Relaxed point defects in MgCdS2 (P-4m2)

Each is one defect in a periodic cell, named by the atoms that it adds and removes. Nearby atoms may have rearranged, and its site needn't be the most stable one. Unless it was free, the lattice is the bulk crystal's, which may come from another functional.

Mg in place of one S atom (Cd12Mg13S23, charge +3, atomic moments summing to 0.3 μB), relaxed in r2SCAN:
48
Lattice="-4.0884 -8.1768 -5.7382 4.0884 -8.1768 5.7382 -8.1768 4.0884 5.7382" pbc="T T T"
Cd -6.4 -6.286 -2.729
S -2.097 -12.291 -1.463
S -6.003 -4.089 -1.415
S -2.146 -4.074 -1.434
S -6.13 -8.262 -1.326
S -2.026 -8.321 -1.349
Mg -4.08 -8.209 -0.018
Mg -8.155 -4.146 -0.001
Mg -4.066 -4.114 0.211
S -4.119 -10.263 1.287
S -8.143 -6.185 1.303
S -0.051 -6.184 1.309
S -8.16 -2.101 1.318
S -0.058 -2.088 1.308
S -0.019 -10.371 1.439
S -4.042 -6.209 1.352
S -4.109 -2.049 1.405
Cd -10.236 -6.171 2.719
Mg 0.006 -12.428 2.783
Cd -6.18 -10.28 2.759
Cd -6.09 -6.191 2.809
Cd -2.262 -10.076 2.884
Cd -2.03 -6.159 2.899
Cd -6.14 -2.114 2.922
Cd -2.063 -2.105 2.881
Cd -9.963 -2.213 2.997
S -6.041 -12.3 4.309
S -6.079 -8.266 4.319
S -2.028 -8.179 4.432
S 2.053 -8.124 4.377
S -6.171 -4.196 4.381
S -2.037 -4.125 4.369
S -6.172 -0.026 4.358
Mg -8.179 -7.781 5.247
Mg -8.112 3.731 5.427
Mg -4.089 -8.211 5.738
Mg 0.019 -8.247 5.745
Mg -8.167 -4.122 5.748
Mg -4.088 -4.129 5.668
Mg -0.002 -4.109 5.685
Mg -8.172 -0.058 5.732
Mg -4.13 -0.067 5.718
S -4.039 -6.159 7.038
S 0.049 -6.16 7.021
S -4.121 -2.109 7.029
Cd -1.997 -6.204 8.538
Cd -6.152 -2.054 8.494
Cd -5.968 -5.978 8.558

Mg in place of one S atom (Cd12Mg13S23, charge -1, atomic moments summing to 0.4 μB), relaxed in r2SCAN:
48
Lattice="-4.0884 -8.1768 -5.7382 4.0884 -8.1768 5.7382 -8.1768 4.0884 5.7382" pbc="T T T"
Cd -2.333 -6.095 -3.1
Cd -5.22 -6.107 -2.992
Cd -2.008 -10.175 -2.75
S -1.972 -8.151 -1.273
S -6.052 -8.079 -1.347
S -6.054 -4.163 -1.327
S -2.053 -12.336 -1.223
S -1.935 -4.082 -1.239
Mg -4.04 -8.17 0.011
Mg -8.071 -8.135 0.004
Mg -8.067 -4.096 0.045
Mg -4.027 -4.083 0.013
Mg 0.023 -8.248 0.076
Mg 0.198 -12.677 0.316
S -4.143 -10.241 1.329
S -4.114 -2.016 1.339
S 0.035 -10.378 1.358
S -8.161 -6.146 1.425
S -4.107 -6.128 1.366
S 0.036 -6.122 1.377
S -8.125 -2.051 1.392
S 0.104 -1.885 1.368
Cd -2.07 -10.427 2.787
Cd -2.051 -6.117 2.845
Cd -2.026 -1.816 2.762
Cd 2.027 -10.298 2.944
Cd -6.113 -6.138 2.932
Cd -6.133 -2.047 2.913
Cd -6.112 -10.214 2.953
S -2.209 -8.28 4.181
S -2.188 -3.956 4.186
S -6.034 -12.283 4.418
S -6.131 -4.089 4.441
S -6.055 0.009 4.429
S -6.139 -8.177 4.452
S 2.022 -8.14 4.478
Mg -0.254 -8.329 5.565
Mg -0.237 -3.959 5.583
Mg -4.076 -4.092 5.746
Mg -4.083 -8.203 5.775
Mg -8.092 0.087 5.808
Mg -7.944 -11.914 5.955
Mg 1.854 -6.172 6.037
S -0.45 -6.145 6.66
S -4.119 -6.124 7.129
S -4.025 -2.034 7.092
Cd -6.073 -2.047 8.558
Cd -2.047 -6.138 8.652

Mg in place of one S atom (Cd12Mg13S23, charge -3, atomic moments summing to 0.4 μB), relaxed in r2SCAN:
48
Lattice="-4.0884 -8.1768 -5.7382 4.0884 -8.1768 5.7382 -8.1768 4.0884 5.7382" pbc="T T T"
Cd -3.084 -6.42 -3.898
Cd -2.07 -10.254 -2.728
Cd -5.288 -5.822 -2.22
S -2.054 -8.165 -1.362
S -2.07 -4.149 -1.317
S -1.971 -12.416 -1.246
S -6.075 -8.168 -0.954
S -6.116 -3.794 -0.84
Mg -8.197 -8.176 0.087
Mg -3.95 -8.193 0.128
Mg -8.295 -3.995 0.219
Mg -3.893 -3.884 0.235
Mg -1.691 -14.506 0.817
S 0.055 -10.264 1.317
S -3.994 -10.297 1.424
S -0.01 -6.249 1.372
S -3.973 -6.071 1.409
S 0.152 -2.359 1.36
S -8.197 -6.131 1.452
S -8.387 -1.955 1.529
S -3.949 -1.853 1.557
Cd -1.667 -0.575 2.281
Cd -6.175 -2.068 2.744
Cd -6.064 -6.092 2.82
Cd -1.937 -10.417 2.909
Cd -6.095 -10.274 2.876
Cd -1.985 -6.018 3.012
S -6.011 -12.4 4.279
S -6.036 -8.17 4.318
S -2.042 -8.23 4.303
S 2.105 -8.247 4.331
S -2.064 -3.889 4.278
S -6.113 -4.087 4.389
S -6.097 -0.067 4.388
Mg -0.102 -4.022 5.622
Mg -0.024 -8.277 5.656
Mg -8.209 -4.146 5.678
Mg -4.007 -4.097 5.672
Mg -8.204 -0.168 5.671
Mg -7.998 3.784 5.742
Mg -7.984 -8.29 5.806
Mg -4.029 -8.262 5.757
S -0.061 -6.129 6.824
S -4.039 -6.159 7.048
S -4.072 -2.094 7.123
Cd -1.937 -6.279 8.526
Cd -6.082 -6.302 8.608
Cd -6.137 -2.113 8.564

Cd in place of one S atom (Cd13Mg12S23, charge +4), relaxed in r2SCAN:
48
Lattice="-4.0884 -8.1768 -5.7382 4.0884 -8.1768 5.7382 -8.1768 4.0884 5.7382" pbc="T T T"
Cd -6.632 -6.102 -2.357
S -2.053 -12.226 -1.386
S -2.008 -8.256 -1.267
S -6.11 -8.24 -1.34
S -6.107 -3.99 -1.295
S -1.987 -3.992 -1.26
Cd -1.93 -14.278 -0.02
Mg -4.222 -12.092 -0.004
Mg -8.142 -8.234 0.042
Mg -4.09 -8.154 0.034
Mg -4.066 -4.099 0.047
Mg 0.04 -8.132 0.105
Mg -8.117 -4.068 0.11
S -4.027 -6.13 1.328
S -4.103 -10.169 1.377
S -8.078 -6.17 1.358
S -0.065 -6.119 1.4
S -4.12 -2.085 1.39
S -0.014 -2.083 1.433
S -8.208 -2.023 1.407
S -0.033 -10.157 1.458
Cd -10.154 -5.868 2.655
Cd -5.997 -6.134 2.847
Cd -6.113 -10.225 2.896
Cd -2.133 -10.171 2.897
Cd -2.088 -6.139 2.93
Cd -6.126 -2.105 2.915
Cd -2.119 -2.08 2.876
Cd -9.74 -2.037 3.317
S -5.998 -12.302 4.37
S -6.081 -8.193 4.398
S -2.064 -8.17 4.41
S 2.072 -8.181 4.378
S -6.175 -4.145 4.422
S -2.077 -4.089 4.379
S -6.098 -0.039 4.428
Mg -8.107 -7.402 5.258
Mg -8.064 3.429 5.31
Mg -0.101 -8.337 5.743
Mg -4.104 -4.098 5.703
Mg -4.065 -8.176 5.774
Mg -8.103 -0.024 5.827
S -4.009 -6.117 7.094
S 0.052 -6.123 7.057
S -4 -2.094 7.085
Cd -6.099 -2.036 8.319
Cd -6.086 -6.38 8.407
Cd -2.083 -6.219 8.672

Cd in place of one S atom (Cd13Mg12S23, charge -2), loosely relaxed in r2SCAN:
48
Lattice="-4.0884 -8.1768 -5.7382 4.0884 -8.1768 5.7382 -8.1768 4.0884 5.7382" pbc="T T T"
Cd -2.782 -5.458 -3.288
Cd -2.07 -10.121 -2.734
Cd -5.565 -6.09 -2.243
S -2.133 -7.947 -1.495
S -1.965 -12.29 -1.361
S -2.049 -3.991 -1.169
S -6.185 -8.317 -1.023
S -6.207 -3.881 -1.047
Mg -0.123 -8.062 -0.141
Mg -4.021 -12.3 0.005
Mg -4 -8.181 0.038
Mg 0 -4.105 0.057
Mg -8.322 -4.006 0.132
Mg -4.065 -3.94 0.13
Cd -0.834 -14.665 0.939
S -0.205 -10.142 1.116
S -4.033 -10.255 1.366
S -8.246 -6.117 1.389
S -4.039 -6.077 1.356
S 0.009 -6.139 1.377
S 0.04 -2.052 1.37
S -8.367 -1.991 1.474
S -4.089 -1.918 1.495
Cd -6.139 -10.268 2.797
Cd -6.128 -6.056 2.779
Cd -6.261 -2.011 2.837
Cd -2.005 -10.256 2.908
Cd -2.021 -6.12 2.91
Cd -1.984 -1.908 2.911
Cd 2.03 -6.221 2.96
S 1.864 -8.501 4.022
S -5.985 -8.15 4.194
S -6.099 -12.357 4.262
S -1.994 -8.177 4.402
S -6.15 -4.069 4.373
S -2.002 -4.052 4.388
S -6.165 0.028 4.396
Mg -4.063 -8.259 5.728
Mg -7.913 -8.181 5.68
Mg 0.114 -8.17 5.714
Mg -4.083 -4.123 5.706
Mg -4.2 -0.027 5.844
S -4.049 -6.187 7.03
S 0.194 -6.148 7.07
S -4.155 -2.12 7.114
Cd -6.291 -6.522 8.255
Cd -1.899 -6.211 8.44
Mg -4.213 -4.496 10.985

Cd in place of one S atom (Cd13Mg12S23, charge -4), loosely relaxed in r2SCAN:
48
Lattice="-4.0884 -8.1768 -5.7382 4.0884 -8.1768 5.7382 -8.1768 4.0884 5.7382" pbc="T T T"
Cd -5.704 -6.04 -3.272
Cd -2.306 -6.64 -3.147
Cd -2.138 -10.025 -2.992
S -2.245 -11.976 -1.392
S -1.988 -4.433 -1.415
S -6.152 -8.116 -1.279
S -6.096 -4.113 -1.34
S -2.054 -8.242 -1.14
Mg -0.122 -11.692 -0.133
Mg -8.163 -4.069 -0.051
Mg -3.993 -4.093 -0.106
Mg -0.023 -4.268 0.005
Mg -4.173 -12.205 0.077
Mg -8.175 -8.209 0.077
Mg -4.155 -8.236 0.111
Mg 0 -7.899 0.115
Cd 0.306 -14.108 0.607
S -8.185 -6.081 1.344
S -3.975 -6.08 1.314
S -0.098 -2.245 1.329
S -4.02 -2.087 1.335
S -8.092 -2.033 1.296
S -0.145 -9.886 1.437
S -4.315 -10.228 1.552
S 0.183 -6.047 1.584
Cd 1.895 -10.681 2.721
Cd -6.038 -5.864 2.717
Cd -6.095 -1.991 2.791
Cd -2.171 -10.241 2.922
Cd -1.933 -6.097 2.89
Cd -2.038 -1.956 2.954
Cd -6.434 -10.195 3.302
S -6.12 -7.806 4.245
S -6.029 -12.553 4.269
S 1.98 -8.635 4.279
S -2.113 -8.155 4.411
S -6.174 -3.965 4.42
S -6.116 -0.029 4.41
S -2.15 -4.049 4.45
Mg 0.031 -8.26 5.641
Mg -8.177 3.779 5.622
Mg -4.213 -8.166 5.716
Mg -4.171 -4.034 5.85
S 0.03 -6.203 6.938
S -4.155 -6.158 7.073
S -4.202 -2.026 7.206
Cd -1.979 -6.313 8.408
Cd -5.299 -2.089 9.724

Cd in place of one S atom (Cd13Mg12S23, charge +3, atomic moments summing to 0.4 μB), relaxed in r2SCAN:
48
Lattice="-4.0884 -8.1768 -5.7382 4.0884 -8.1768 5.7382 -8.1768 4.0884 5.7382" pbc="T T T"
Cd -6.471 -6.116 -2.51
S -2.066 -12.297 -1.36
S -6.121 -8.229 -1.336
S -2.032 -8.246 -1.296
S -6.121 -4.021 -1.306
S -2.016 -4.008 -1.297
Mg -4.095 -8.164 0.033
Mg -4.077 -4.095 0.036
Mg 0.023 -8.157 0.065
Mg -8.144 -4.096 0.083
Cd -1.58 -14.293 0.302
S -4.056 -6.13 1.331
S -4.103 -10.204 1.351
S -0.027 -10.167 1.444
S -8.12 -6.169 1.369
S -0.057 -6.12 1.355
S -4.111 -2.057 1.359
S -0.011 -2.076 1.418
S -8.194 -2.035 1.38
Cd -10.178 -6.02 2.758
Cd -6.13 -10.224 2.859
Cd -2.13 -10.189 2.89
Cd -6.043 -6.121 2.854
Cd -2.075 -6.135 2.897
Cd -6.112 -2.08 2.896
Cd -2.11 -2.067 2.867
Cd -9.784 -2.041 3.248
S -6.027 -12.284 4.357
S -6.081 -8.191 4.374
S -2.078 -8.17 4.39
S 2.043 -8.134 4.382
S -6.164 -4.118 4.407
S -2.082 -4.087 4.365
S -6.112 -0.018 4.402
Mg -8.117 -7.627 5.401
Mg -8.086 3.622 5.429
Mg -0.086 -8.275 5.715
Mg -4.103 -4.091 5.712
Mg -0.107 -3.987 5.713
Mg -4.077 -8.167 5.77
Mg -8.128 -0.003 5.788
Mg -4.077 -0.035 5.763
S 0.038 -6.13 7.018
S -4.039 -6.115 7.097
S -4.05 -2.073 7.082
Cd -6.135 -2.042 8.408
Cd -6.094 -6.227 8.504
Cd -2.054 -6.188 8.633

Cd in place of one S atom (Cd13Mg12S23, charge -1, atomic moments summing to 0.4 μB), loosely relaxed in r2SCAN:
48
Lattice="-4.0884 -8.1768 -5.7382 4.0884 -8.1768 5.7382 -8.1768 4.0884 5.7382" pbc="T T T"
Cd -2.132 -10.073 -2.9
Cd -2.707 -5.884 -2.809
Cd -5.573 -6.172 -2.242
S -2.084 -12.202 -1.508
S -2.072 -8.075 -1.375
S -2.046 -3.946 -1.221
S -6.201 -3.944 -1.102
S -6.174 -8.343 -1.036
Mg -4.023 -12.304 0.001
Mg 0.001 -4.087 0.025
Mg -4.019 -8.228 0.089
Mg -8.323 -3.989 0.091
Mg -4.074 -3.941 0.111
Cd -0.564 -14.483 0.948
S -0.079 -10.259 1.185
S -8.238 -6.092 1.349
S -4.029 -6.085 1.326
S -0.039 -6.142 1.331
S -0.052 -2.021 1.311
S -4.017 -10.285 1.396
S -8.495 -1.985 1.487
S -4.162 -1.936 1.494
Cd -6.118 -6.03 2.743
Cd -6.135 -10.254 2.805
Cd -6.35 -2.016 2.846
Cd -1.966 -10.27 2.904
Cd -2.036 -6.151 2.916
Cd 1.99 -6.168 2.872
Cd -2.046 -1.946 2.906
S 1.832 -8.385 4.056
S -5.994 -8.117 4.181
S -6.134 -12.335 4.275
S -1.998 -8.199 4.426
S -6.137 -4.07 4.367
S -2.003 -4.074 4.387
S -6.165 0.033 4.37
Mg -8.079 -8.114 5.403
Mg -4.092 -8.244 5.727
Mg -8.211 -4.065 5.682
Mg -4.071 -4.115 5.705
Mg 0.092 -8.148 5.765
Mg -4.2 -0.019 5.823
S -4.002 -6.18 7.038
S 0.305 -6.12 7.127
S -4.142 -2.105 7.105
Cd -6.182 -6.376 8.348
Cd -1.832 -6.181 8.457
Mg -4.249 -4.392 11.005

Cd in place of one S atom (Cd13Mg12S23, charge -3, atomic moments summing to 0.4 μB), loosely relaxed in r2SCAN:
48
Lattice="-4.0884 -8.1768 -5.7382 4.0884 -8.1768 5.7382 -8.1768 4.0884 5.7382" pbc="T T T"
Cd -5.837 -5.84 -3.148
Cd -2.123 -9.994 -2.972
Cd -2.236 -6.264 -3.047
S -2.283 -12.003 -1.466
S -6.154 -8.061 -1.316
S -1.996 -4.261 -1.328
S -2.047 -8.144 -1.24
S -6.139 -4.017 -1.237
Mg -0.231 -11.921 -0.153
Mg -4.13 -8.174 0.032
Mg -4.036 -4.076 -0.014
Mg -8.212 -4.042 0.028
Mg -8.155 -8.187 0.075
Mg -0.02 -8 0.093
Mg 0.014 -4.284 0.064
Cd 0.129 -14.399 0.738
S -0.061 -2.209 1.315
S -4.207 -10.203 1.435
S -0.13 -10.065 1.351
S -8.175 -6.085 1.374
S -4.037 -6.098 1.366
S -8.079 -2.002 1.363
S -4.015 -2.049 1.366
S 0.156 -6.132 1.551
Cd 1.919 -10.567 2.727
Cd -6.078 -6.014 2.842
Cd -6.068 -2.03 2.845
Cd -2.131 -10.23 2.913
Cd -1.945 -6.072 2.871
Cd -2.008 -1.916 2.939
Cd -6.247 -10.23 3.044
S -5.999 -12.506 4.214
S 1.927 -8.544 4.228
S -2.099 -8.144 4.378
S -6.163 -8.012 4.359
S -6.166 -4.03 4.43
S -2.155 -4.024 4.423
S -6.11 -0.04 4.436
Mg -8.175 3.63 5.397
Mg -4.139 -8.18 5.725
Mg 0.006 -8.242 5.657
Mg -0.09 -4.058 5.763
Mg -4.158 -4.04 5.839
S -0.003 -6.192 6.943
S -4.144 -6.162 7.073
S -4.183 -2.026 7.207
Cd -1.975 -6.352 8.428
Cd -5.223 -2.07 9.703

One interstitial Cd atom (Cd25Mg24S48, charge +2), relaxed in r2SCAN:
97
Lattice="8.1768 0 -11.4764 4.0884 12.2652 -5.7382 8.1768 4.0884 11.4764" pbc="T T T"
S 10.236 8.168 -12.808
S 10.247 12.242 -12.82
S 14.324 12.198 -12.793
Mg 12.286 8.197 -11.464
Mg 12.275 12.257 -11.443
S 8.141 2.042 -10.112
S 8.173 6.183 -10.093
S 12.28 6.177 -10.085
S 8.214 10.231 -10.123
S 12.288 10.222 -10.116
S 16.354 14.308 -10.135
Cd 10.227 6.182 -8.595
Cd 10.262 10.207 -8.606
Cd 14.327 10.232 -8.595
Cd 14.326 14.314 -8.6
Cd 10.23 2.043 -8.354
S 6.156 4.103 -7.086
S 10.226 4.156 -7.058
S 6.146 8.188 -7.075
S 10.226 8.196 -7.073
S 14.307 8.196 -7.076
S 6.142 12.226 -7.106
S 10.277 12.268 -7.113
S 14.327 12.276 -7.092
Mg 16.36 12.275 -5.752
Mg 8.178 4.1 -5.705
Mg 12.276 4.102 -5.703
Mg 8.195 8.164 -5.728
Mg 12.27 8.193 -5.729
Mg 8.326 12.132 -5.733
Mg 12.305 12.266 -5.736
Mg 20.311 16.212 -5.741
S 4.163 2.043 -4.423
S 8.205 2.046 -4.396
S 4.125 6.123 -4.387
S 8.19 6.137 -4.382
S 12.25 6.149 -4.388
S 4.09 10.171 -4.354
S 12.264 10.235 -4.386
S 16.34 10.223 -4.392
S 12.282 14.313 -4.389
S 16.364 14.304 -4.382
S 8.195 10.183 -4.347
Cd 18.406 10.384 -2.994
Cd 6.188 2.048 -2.873
Cd 10.223 6.134 -2.853
Cd 14.263 6.138 -2.869
Cd 6.17 6.155 -2.866
Cd 6.144 10.175 -2.855
Cd 14.294 10.254 -2.88
Cd 14.332 14.31 -2.866
Cd 18.382 14.292 -2.862
Cd 10.256 10.186 -2.845
Cd 10.4 14.303 -2.74
S 2.048 4.131 -1.367
S 6.184 4.094 -1.373
S 10.229 4.087 -1.351
S 14.272 4.077 -1.385
S 14.265 8.193 -1.379
S 6.142 8.163 -1.33
S 10.217 8.164 -1.331
S 10.222 12.238 -1.337
S 14.313 12.274 -1.346
Cd 2.056 2.046 0.004
Mg 8.21 4.1 0.009
Mg 12.251 4.074 0.004
Mg 4.233 4.23 0.006
Mg 8.183 8.172 0.022
Mg 12.245 8.185 0.013
Mg 16.217 8.317 0
Mg 8.198 12.245 0.042
Mg 12.274 12.246 0.005
Mg 16.354 12.283 -0.012
Mg 16.362 16.337 -0.021
S 12.264 6.127 1.344
S 12.249 14.315 1.338
S 4.141 2.047 1.373
S 8.181 6.128 1.364
S 8.189 10.208 1.37
S 12.269 10.22 1.365
Cd 14.315 14.152 2.743
Cd 10.212 6.132 2.873
Cd 6.165 6.169 2.892
Cd 10.224 10.216 2.878
Cd 14.29 10.233 2.88
Cd 10.203 14.278 2.857
Cd 14.152 6.126 2.981
S 6.124 4.111 4.395
S 10.229 4.089 4.387
S 10.234 8.17 4.39
S 10.232 12.26 4.389
Mg 8.183 4.089 5.72
Mg 8.179 8.198 5.709
Mg 12.274 8.191 5.716
Mg 12.268 12.249 5.725
S 8.115 6.142 7.062
Cd 10.227 6.139 8.358

One Cd vacancy (Cd23Mg24S48, charge -2), relaxed in r2SCAN:
95
Lattice="8.1768 0 -11.4764 4.0884 12.2652 -5.7382 8.1768 4.0884 11.4764" pbc="T T T"
Cd 10.253 10.252 -14.34
S 10.222 8.188 -12.835
S 10.22 12.282 -12.821
S 14.31 12.359 -12.849
Mg 8.184 8.162 -11.47
Mg 12.273 8.173 -11.473
Mg 12.335 12.279 -11.531
Mg 8.189 0.066 -11.412
Mg 8.188 4.016 -11.416
S 8.276 2.043 -10.1
S 8.192 6.131 -10.131
S 12.249 6.136 -10.133
S 8.174 10.219 -10.135
S 12.254 10.226 -10.131
S 16.359 14.306 -10.124
Cd 6.278 2.044 -8.672
Cd 6.164 6.102 -8.606
Cd 6.134 10.225 -8.599
Cd 10.223 10.207 -8.601
Cd 14.299 10.224 -8.629
Cd 10.222 5.986 -8.542
S 10.223 3.991 -7.108
S 6.131 4.072 -7.083
S 6.135 8.162 -7.096
S 10.218 8.155 -7.106
S 14.305 8.175 -7.1
S 6.131 12.253 -7.09
S 10.21 12.253 -7.088
S 14.303 12.268 -7.092
Mg 8.247 4.079 -5.793
Mg 12.195 4.081 -5.791
Mg 4.101 0.006 -5.743
Mg 4.102 4.082 -5.742
Mg 4.098 8.189 -5.728
Mg 8.187 8.178 -5.736
Mg 12.25 8.167 -5.746
Mg 8.166 12.33 -5.677
Mg 12.25 12.273 -5.737
Mg 16.35 12.275 -5.743
S 4.082 2.044 -4.379
S 8.162 2.046 -4.378
S 4.087 6.132 -4.392
S 8.17 6.128 -4.39
S 12.278 6.131 -4.381
S 4.105 10.217 -4.387
S 8.162 10.213 -4.393
S 12.256 10.218 -4.39
S 16.348 10.228 -4.393
S 12.25 14.309 -4.375
S 16.357 14.312 -4.379
Cd 6.14 2.042 -2.854
Cd 10.217 2.048 -2.899
Cd 2.047 6.126 -2.858
Cd 6.139 6.143 -2.861
Cd 10.217 6.13 -2.888
Cd 14.308 6.126 -2.851
Cd 10.188 10.243 -2.872
Cd 14.298 10.211 -2.869
Cd 14.293 14.312 -2.876
Cd 2.046 2.041 -2.838
Cd 6.137 10.359 -2.798
S 2.043 4.097 -1.354
S 10.22 4.088 -1.351
S 6.13 8.192 -1.363
S 10.221 8.176 -1.358
S 10.22 12.275 -1.352
S 14.312 12.265 -1.354
S 6.127 4.097 -1.349
S 14.316 4.079 -1.341
S 14.313 8.181 -1.348
Mg 8.107 12.272 -0.059
Mg 8.167 4.081 0.002
Mg 12.269 4.099 0.004
Mg 8.165 8.18 -0.008
Mg 12.267 8.166 0.002
Mg 12.251 12.261 -0.013
Mg 4.081 4.02 0.057
S 12.266 14.301 1.348
S 3.989 2.044 1.372
S 8.169 6.135 1.356
S 12.278 6.133 1.367
S 8.183 10.221 1.353
S 12.274 10.219 1.354
Cd 5.985 2.044 2.801
Cd 6.097 6.104 2.864
Cd 10.229 6.13 2.858
Cd 10.221 10.219 2.864
Cd 10.207 14.316 2.864
S 6.13 4.076 4.388
S 10.217 4.091 4.393
S 10.216 8.172 4.392
S 10.226 12.261 4.39
Mg 8.158 4.084 5.733
Mg 8.166 8.174 5.738
S 8.179 6.131 7.092
